Relaxed structures: Sn(100) on ZrO2(111) (baddeleyite structure)

The metal film is strained to fit the substrate, and the learned potential PET-MAD placed it. DFT then relaxed the substrate's upper half and the film's two nearest planes, with the rest of the film rigid.

The strained film alone (64 Sn atoms), relaxed in r2SCAN+rVV10:
64
Lattice="-10.4719 6.7435 0 -11.5124 -6.7435 0 0 0 30.1268" pbc="T T F"
Sn -13.721 -3.271 15.843
Sn -9.72 -2.324 15.791
Sn -5.355 -1.606 15.849
Sn -12.34 -0.64 15.838
Sn -14.958 1.042 15.829
Sn -3.984 1.055 15.844
Sn -6.604 2.741 15.834
Sn -11.101 -4.952 15.869
Sn -7.097 -4.019 15.867
Sn -16.33 -1.604 15.866
Sn -1.365 -0.621 15.851
Sn -18.949 0.09 15.85
Sn -7.967 0.078 15.855
Sn -10.589 1.776 15.887
Sn -13.208 3.464 15.851
Sn -9.223 4.431 15.87
Sn -8.512 -3.104 18.523
Sn -14.957 -2.488 18.544
Sn -5.369 1.951 18.538
Sn -12.337 -4.174 18.57
Sn -11.134 -1.417 18.552
Sn -17.583 -0.798 18.571
Sn -6.57 -0.811 18.559
Sn -13.755 0.269 18.559
Sn -2.75 0.261 18.552
Sn -20.189 0.887 18.562
Sn -9.188 0.874 18.563
Sn -16.362 1.952 18.572
Sn -11.814 2.568 18.564
Sn -7.982 3.63 18.561
Sn -14.43 4.251 18.559
Sn -10.605 5.325 18.562
Sn -11.53 -4.696 21.52
Sn -14.148 -3.01 21.52
Sn -9.307 -2.589 21.52
Sn -16.766 -1.324 21.52
Sn -5.774 -1.324 21.52
Sn -11.925 -0.903 21.52
Sn -19.384 0.362 21.52
Sn -8.392 0.362 21.52
Sn -14.543 0.783 21.52
Sn -3.551 0.783 21.52
Sn -11.01 2.047 21.52
Sn -17.161 2.469 21.52
Sn -6.169 2.469 21.52
Sn -13.628 3.733 21.52
Sn -8.787 4.155 21.52
Sn -11.405 5.841 21.52
Sn -12.185 -4.275 24.453
Sn -8.652 -3.01 24.453
Sn -14.803 -2.589 24.453
Sn -11.27 -1.324 24.453
Sn -17.421 -0.903 24.453
Sn -6.429 -0.903 24.453
Sn -13.888 0.362 24.453
Sn -2.896 0.362 24.453
Sn -20.039 0.783 24.453
Sn -9.047 0.783 24.453
Sn -16.506 2.048 24.453
Sn -5.514 2.048 24.453
Sn -11.665 2.469 24.453
Sn -8.132 3.733 24.453
Sn -14.283 4.155 24.453
Sn -10.75 5.419 24.453

The substrate's slab alone (72 O and 36 Zr atoms), relaxed in r2SCAN+rVV10:
108
Lattice="-10.4719 6.7435 0 -11.5124 -6.7435 0 0 0 30.1268" pbc="T T F"
O -15.52 -3.177 5.5
O -8.192 -3.177 5.5
O -11.336 3.567 5.5
O -12.588 -3.841 5.769
O -17.834 -1.284 5.839
O -10.505 -1.284 5.839
O -3.177 -1.284 5.839
O -15.732 2.902 5.769
O -8.403 2.902 5.769
O -14.014 -0.474 6.025
O -6.686 -0.474 6.025
O -9.83 6.27 6.025
Zr -15.854 -1.471 6.437
Zr -8.525 -1.471 6.437
Zr -11.669 5.273 6.437
Zr -12.264 -1.862 6.503
Zr -4.935 -1.862 6.503
Zr -8.079 4.881 6.503
Zr -14.494 -4.432 6.693
Zr -17.638 2.312 6.693
Zr -10.31 2.312 6.693
Zr -11.151 -5.144 6.773
Zr -14.295 1.599 6.773
Zr -6.967 1.599 6.773
O -16.202 0.697 7.093
O -8.873 0.697 7.093
O -1.545 0.697 7.093
O -9.082 -5.169 7.156
O -12.226 1.574 7.156
O -4.898 1.574 7.156
O -14.214 -2.627 7.619
O -6.886 -2.627 7.619
O -10.03 4.117 7.619
O -11.204 -3.272 7.751
O -14.348 3.471 7.751
O -7.02 3.471 7.751
O -19.375 -0.917 8.326
O -12.047 -0.917 8.326
O -4.719 -0.917 8.326
O -16.39 -1.568 8.499
O -9.062 -1.568 8.499
O -12.206 5.175 8.499
O -11.082 -5.798 8.73
O -14.226 0.945 8.73
O -6.898 0.945 8.73
O -17.62 1.859 8.908
O -10.292 1.859 8.908
O -2.964 1.859 8.908
Zr -19.532 0.882 9.282
Zr -12.204 0.882 9.282
Zr -4.876 0.881 9.282
Zr -16.107 0.402 9.359
Zr -8.779 0.402 9.359
Zr -1.451 0.402 9.359
Zr -18.27 -2.299 9.516
Zr -10.941 -2.299 9.516
Zr -14.085 4.445 9.516
Zr -14.841 -2.782 9.652
Zr -7.513 -2.783 9.652
Zr -10.657 3.961 9.652
O -9.37 -3.768 9.977
O -12.514 2.976 9.977
O -5.186 2.976 9.977
O -12.811 -2.851 10.163
O -5.483 -2.851 10.163
O -8.627 3.893 10.163
O -17.984 -0.333 10.381
O -10.656 -0.333 10.381
O -3.328 -0.333 10.381
O -14.998 -0.973 10.563
O -7.67 -0.973 10.563
O -10.814 5.771 10.563
O -12.699 -5.371 11.14
O -15.843 1.372 11.14
O -8.515 1.372 11.14
O -20.159 0.728 11.265
O -12.831 0.728 11.265
O -5.502 0.728 11.265
O -14.806 -3.457 11.754
O -7.478 -3.457 11.754
O -10.826 -2.605 11.779
O -10.622 3.286 11.754
O -13.97 4.139 11.779
O -6.642 4.139 11.779
Zr -12.73 -3.5 12.12
Zr -15.874 3.243 12.12
Zr -8.546 3.243 12.12
Zr -9.394 -4.217 12.192
Zr -12.538 2.526 12.192
Zr -5.21 2.526 12.192
Zr -18.509 -0.433 12.443
Zr -11.18 -0.433 12.443
Zr -3.852 -0.433 12.443
Zr -14.778 -0.033 12.382
Zr -7.45 -0.033 12.382
Zr -0.121 -0.033 12.382
O -13.011 -1.43 12.862
O -5.683 -1.43 12.862
O -8.826 5.314 12.862
O -16.532 -0.622 13.049
O -9.203 -0.622 13.049
O -1.875 -0.622 13.049
O -11.301 -4.8 13.122
O -14.445 1.943 13.122
O -7.117 1.943 13.122
O -18.838 1.273 13.381
O -11.51 1.273 13.381
O -4.182 1.273 13.381

The strained film alone (64 Sn atoms), relaxed in r2SCAN+rVV10:
64
Lattice="-10.4719 6.7435 0 -11.5124 -6.7435 0 0 0 30.1268" pbc="T T F"
Sn -11.07 -5.452 15.82
Sn -13.688 -3.767 15.82
Sn -9.806 -2.736 15.812
Sn -16.306 -2.081 15.82
Sn -5.314 -2.081 15.82
Sn -12.424 -1.05 15.812
Sn -18.924 -0.395 15.82
Sn -7.932 -0.395 15.82
Sn -15.042 0.636 15.812
Sn -4.05 0.636 15.812
Sn -10.55 1.291 15.82
Sn -17.66 2.322 15.812
Sn -6.668 2.322 15.812
Sn -13.168 2.977 15.82
Sn -9.286 4.008 15.812
Sn -11.904 5.694 15.812
Sn -12.372 -4.615 18.5
Sn -8.525 -3.56 18.503
Sn -14.99 -2.93 18.5
Sn -11.143 -1.874 18.503
Sn -17.608 -1.244 18.5
Sn -6.616 -1.244 18.5
Sn -13.761 -0.188 18.503
Sn -2.768 -0.188 18.503
Sn -20.226 0.442 18.5
Sn -9.234 0.442 18.5
Sn -16.379 1.498 18.503
Sn -5.386 1.498 18.503
Sn -11.852 2.128 18.5
Sn -8.004 3.184 18.503
Sn -14.47 3.814 18.5
Sn -10.622 4.87 18.503
Sn -11.553 -5.145 21.464
Sn -14.171 -3.459 21.464
Sn -9.329 -3.038 21.464
Sn -16.789 -1.773 21.464
Sn -5.796 -1.773 21.464
Sn -11.947 -1.352 21.464
Sn -19.407 -0.087 21.464
Sn -8.414 -0.087 21.464
Sn -14.565 0.334 21.464
Sn -3.573 0.334 21.464
Sn -11.032 1.598 21.464
Sn -17.183 2.02 21.464
Sn -6.191 2.02 21.464
Sn -13.65 3.284 21.464
Sn -8.809 3.706 21.464
Sn -11.427 5.392 21.464
Sn -12.207 -4.724 24.398
Sn -8.674 -3.459 24.398
Sn -14.825 -3.038 24.398
Sn -11.292 -1.773 24.398
Sn -17.443 -1.352 24.398
Sn -6.451 -1.352 24.398
Sn -13.91 -0.087 24.398
Sn -2.918 -0.087 24.398
Sn -20.061 0.334 24.398
Sn -9.069 0.334 24.398
Sn -16.528 1.599 24.398
Sn -5.536 1.599 24.398
Sn -11.687 2.02 24.398
Sn -8.154 3.284 24.398
Sn -14.305 3.706 24.398
Sn -10.772 4.97 24.398
